Relaxed crystal structures

Ba2N2Br (C2/c), relaxed in r2SCAN:
{"group": "C2/c", "cell": {"a": 16.095, "b": 4.376, "c": 7.232, "beta": 100.89}, "sites": [["Ba", "8f", 0.1503, 0.2047, 0.1524], ["N", "8f", 0.2275, 0.3586, 0.5246], ["Br", "4e", 0, 0.7128, 0.25]]}

La2N2S (C2/m), relaxed in r2SCAN:
{"group": "C2/m", "cell": {"a": 7.504, "b": 3.841, "c": 7.991, "beta": 124.03}, "sites": [["La", "4i", 0.4882, 0, 0.206], ["N", "4i", 0.111, 0, 0.0437], ["S", "2c", 0, 0, 0.5]]}
